Relaxed surfaces of ScHfZrN3 (I4mm)

Miller indices refer to the conventional cell with roughly a = 3.2 Å, c = 13.6 Å. A slab's termination, or an adsorbate's site, needn't be the most stable one. Unless it was free, the lattice is the bulk crystal's, which may come from another functional.

A (001) slab (2 Hf, 6 N, 2 Sc and 2 Zr atoms), relaxed in r2SCAN with the first 4 atoms held:
12
Lattice="3.2083 0 0 0 3.2083 0 0 0 26.3135" pbc="T T F"
N 0 0 12.022
Zr 1.604 1.604 11.965
Hf 0 0 14.308
N 1.604 1.604 14.292
N 0 0 7.455
Hf 1.604 1.604 7.616
N 1.604 1.604 9.675
Sc 0 0 9.783
N 0 0 16.532
Sc 1.604 1.604 16.526
Zr 0 0 18.675
N 1.604 1.604 18.821

A (110) slab (5 Hf, 15 N, 5 Sc and 5 Zr atoms), relaxed in r2SCAN:
30
Lattice="4.5373 0 0 -2.2686 6.7918 0 0 0 24.0746" pbc="T T F"
N 0 2.288 7.438
N 2.269 4.539 7.514
N 0 6.748 7.498
Zr 2.269 2.238 7.595
Hf 0 4.552 7.633
Sc 2.269 6.788 7.567
Sc 2.269 0.024 9.785
Zr 0 2.211 9.771
N 2.269 2.269 9.755
N 0 4.551 9.754
Hf 2.269 4.552 9.802
N 2.269 6.75 9.755
Sc 0 0.019 12.037
Zr 2.269 2.212 12.037
N 0 2.275 12.037
Hf 0 4.561 12.037
N 2.269 4.558 12.037
N 0 6.745 12.037
Sc 2.269 0.024 14.29
Zr 0 2.211 14.303
N 2.269 2.269 14.32
N 0 4.551 14.32
Hf 2.269 4.552 14.273
N 2.269 6.75 14.32
Hf 0 4.552 16.441
Zr 2.269 2.238 16.48
Sc 2.269 6.788 16.507
N 0 2.288 16.636
N 2.269 4.539 16.56
N 0 6.748 16.576
